Relaxed structures: F-43m CdS(110) on Fd-3m Gd2Ti2O7(110)

3 cells of CdS(110) on 1 of Gd2Ti2O7(110), with [1-1-2] along [1-10]; the film is strained by −0.2% and −0.2% in the plane and +0.2% along its normal. The learned potential PET-MAD placed the film on the substrate, for up to three pairs of terminations. DFT then relaxed up to 6 Å on each side of the interface, with the rest of the substrate held and the rest of the film rigid, and the same atoms of each slab alone.

The interface (33 Cd, 24 Gd, 84 O, 33 S and 24 Ti atoms), relaxed in r2SCAN+rVV10:
198
Lattice="7.1646 0 0 0 10.1322 0 0 0 57.6" pbc="T T F"
O 2.019 7.668 6.638
O 5.14 7.67 6.636
Ti 3.579 8.652 6.987
Gd 7.162 9.117 6.962
O 2.165 0.037 7.168
O 5.001 0.038 7.168
O 0.003 0.844 8.301
O -0.001 4.925 8.514
O 3.583 1.971 8.576
O 3.581 5.237 8.583
Gd 1.806 6.44 8.611
Gd 5.359 6.439 8.61
O 7.163 7.857 8.644
Ti 1.88 1.105 8.667
Ti 5.284 1.106 8.666
O 3.582 8.11 8.7
O 1.452 2.629 9.891
O 5.713 2.629 9.888
Gd 3.585 3.728 10.085
Ti 0 3.934 10.067
O 2.018 10.125 10.1
O 5.145 10.126 10.099
Gd 0.002 8.747 10.589
Ti 3.584 8.808 10.557
O 1.447 5.11 10.704
O 5.716 5.109 10.701
O 2.129 7.631 10.746
O 5.037 7.632 10.747
O 3.581 2.607 12.088
O 7.163 0.065 12.208
Gd 1.729 1.419 12.16
Gd 5.431 1.415 12.164
O 7.163 3.006 12.15
O 3.585 5.589 12.213
Ti 1.809 6.254 12.176
Ti 5.376 6.258 12.177
O 0 7.163 12.19
O 3.583 9.737 12.151
O 1.461 5.066 13.61
O 5.704 5.066 13.61
O 2.122 7.599 13.61
O 5.043 7.599 13.61
Ti 0 3.8 13.94
Gd 3.582 3.8 13.94
Gd 0 8.866 13.94
Ti 3.582 8.866 13.94
O 2.122 0 14.271
O 5.043 0 14.271
O 1.461 2.533 14.271
O 5.704 2.533 14.271
O 0 0.468 15.731
Ti 1.791 1.266 15.731
Ti 5.373 1.266 15.731
O 3.582 2.066 15.731
O 0 4.598 15.731
O 3.582 5.066 15.731
Gd 1.791 6.333 15.731
Gd 5.373 6.333 15.731
O 0 7.599 15.731
O 3.582 8.067 15.731
O 2.122 0 17.192
O 5.043 0 17.192
O 1.461 2.533 17.192
O 5.704 2.533 17.192
Ti 0 3.8 17.522
Gd 3.582 3.8 17.522
Gd 0 8.866 17.522
Ti 3.582 8.866 17.522
O 1.461 5.066 17.853
O 5.704 5.066 17.853
O 2.122 7.599 17.853
O 5.043 7.599 17.853
O 0 0 19.314
Gd 1.791 1.266 19.314
Gd 5.373 1.266 19.314
O 3.582 2.533 19.314
O 0 3.001 19.314
O 3.582 5.534 19.314
Ti 1.791 6.333 19.314
Ti 5.373 6.333 19.314
O 0 7.132 19.314
O 3.582 9.665 19.314
O 1.461 5.066 20.774
O 5.704 5.066 20.774
O 2.122 7.599 20.774
O 5.043 7.599 20.774
Ti 0 3.8 21.105
Gd 3.582 3.8 21.105
Gd 0 8.866 21.105
Ti 3.582 8.866 21.105
O 2.122 0 21.435
O 5.043 0 21.435
O 1.461 2.533 21.435
O 5.704 2.533 21.435
O 0.001 0.534 22.848
Ti 1.789 1.199 22.873
Ti 5.381 1.201 22.868
O 3.587 2.071 22.878
O 0.007 4.613 22.904
O 3.582 5.124 22.861
Gd 1.828 6.449 22.865
Gd 5.311 6.482 22.918
O 3.576 8.084 22.895
O 0.002 7.677 22.969
O 2.135 0.007 24.33
O 5.046 0.015 24.345
O 1.463 2.546 24.323
O 5.713 2.533 24.33
Gd 3.602 3.696 24.529
Ti 7.151 3.712 24.556
O 5.641 5.049 24.966
O 1.529 5.051 24.97
Gd 7.158 8.81 24.961
Ti 3.609 9.003 24.954
O 5.026 7.665 25.148
O 2.138 7.654 25.163
Ti 1.714 6.203 26.335
Gd 1.801 1.371 26.407
O 7.161 3.061 26.402
Ti 5.473 6.162 26.402
O 0.02 0.142 26.528
Gd 5.387 1.357 26.501
O 3.609 2.794 26.47
O 0.006 7.04 26.471
O 3.585 9.945 26.536
O 3.568 5.8 26.663
O 5.774 5.133 27.887
O 1.347 5.152 27.968
Ti 0.156 3.605 28.179
Gd 3.667 4.122 28.223
O 1.642 2.559 28.354
O 5.541 2.626 28.431
S 5.801 9.646 29.887
S 3.342 6.473 30.061
Cd 0.92 5.989 30.213
Cd 5.597 1.874 30.487
Cd 3.582 8.89 30.542
S 0.23 3.633 30.773
S 2.019 9.975 32.142
Cd 1.833 2.388 32.183
S 4.205 3.144 32.172
Cd 4.45 5.672 32.197
S 6.756 6.705 32.24
Cd 6.759 9.201 32.185
S 3.181 6.571 34.23
Cd 5.485 2.398 34.252
S 0.71 3.203 34.333
Cd 0.779 5.731 34.263
Cd 3.151 9.112 34.284
S 5.539 9.994 34.254
Cd 1.946 2.37 36.338
S 4.338 3.211 36.336
Cd 4.334 5.748 36.338
S 6.726 6.588 36.336
Cd 6.722 9.125 36.338
S 1.95 9.966 36.336
Cd 5.528 2.37 38.416
S 0.756 3.211 38.413
Cd 0.751 5.748 38.416
S 3.144 6.588 38.413
Cd 3.14 9.125 38.416
S 5.532 9.966 38.413
Cd 1.946 2.37 40.493
S 4.338 3.211 40.49
Cd 4.334 5.748 40.493
S 6.726 6.588 40.49
Cd 6.722 9.125 40.493
S 1.95 9.966 40.49
Cd 5.528 2.37 42.57
S 0.756 3.211 42.568
Cd 0.751 5.748 42.57
S 3.144 6.588 42.568
Cd 3.14 9.125 42.57
S 5.532 9.966 42.568
Cd 1.946 2.37 44.647
S 4.338 3.211 44.645
Cd 4.334 5.748 44.647
S 6.726 6.588 44.645
Cd 6.722 9.125 44.647
S 1.95 9.966 44.645
Cd 5.568 2.344 46.662
Cd 0.792 5.721 46.662
Cd 3.18 9.099 46.662
S 0.793 3.187 46.753
S 3.182 6.565 46.753
S 5.57 9.942 46.753
S 4.356 3.201 48.729
S 6.744 6.579 48.729
S 1.968 9.956 48.729
Cd 1.972 2.355 48.901
Cd 4.36 5.732 48.901
Cd 6.748 9.109 48.901
Cd 5.892 2.115 50.352
Cd 1.116 5.493 50.352
Cd 3.504 8.87 50.352
S 0.862 3.139 51.005
S 3.25 6.517 51.005
S 5.638 9.894 51.005

The strained slab of F-43m CdS(110) alone (33 Cd and 33 S atoms), relaxed in r2SCAN+rVV10:
66
Lattice="7.1646 0 0 0 10.1322 0 0 0 34.56" pbc="T T F"
S 0.889 3.111 6.766
S 3.278 6.489 6.766
S 5.666 9.866 6.766
Cd 5.919 2.087 7.419
Cd 1.143 5.465 7.419
Cd 3.531 8.842 7.419
Cd 1.999 2.327 8.871
Cd 4.387 5.704 8.871
Cd 6.775 9.082 8.871
S 4.383 3.173 9.041
S 6.771 6.551 9.042
S 1.995 9.928 9.041
S 0.821 3.159 11.02
S 3.209 6.537 11.02
S 5.597 9.914 11.02
Cd 5.596 2.316 11.108
Cd 0.819 5.694 11.108
Cd 3.208 9.071 11.108
Cd 1.972 2.343 13.127
S 4.364 3.183 13.125
Cd 4.36 5.72 13.127
S 6.752 6.561 13.125
Cd 6.748 9.098 13.127
S 1.976 9.938 13.125
Cd 5.554 2.343 15.204
S 0.782 3.183 15.202
Cd 0.778 5.72 15.204
S 3.17 6.561 15.202
Cd 3.166 9.098 15.204
S 5.558 9.938 15.202
Cd 1.972 2.343 17.281
S 4.364 3.183 17.279
Cd 4.36 5.72 17.281
S 6.752 6.561 17.279
Cd 6.748 9.098 17.281
S 1.976 9.938 17.279
Cd 5.554 2.343 19.358
S 0.782 3.183 19.356
Cd 0.778 5.72 19.358
S 3.17 6.561 19.356
Cd 3.166 9.098 19.358
S 5.558 9.938 19.356
Cd 1.972 2.343 21.436
S 4.364 3.183 21.433
Cd 4.36 5.72 21.436
S 6.752 6.561 21.433
Cd 6.748 9.098 21.436
S 1.976 9.938 21.433
Cd 5.595 2.317 23.45
S 0.82 3.16 23.541
Cd 0.819 5.694 23.45
S 3.208 6.537 23.541
Cd 3.207 9.072 23.45
S 5.596 9.915 23.541
S 4.382 3.174 25.518
S 6.771 6.552 25.518
S 1.994 9.929 25.518
Cd 1.998 2.327 25.689
Cd 4.386 5.705 25.689
Cd 6.774 9.082 25.689
Cd 5.918 2.088 27.14
Cd 1.142 5.465 27.14
Cd 3.53 8.843 27.14
S 0.888 3.112 27.794
S 3.276 6.489 27.794
S 5.665 9.867 27.794
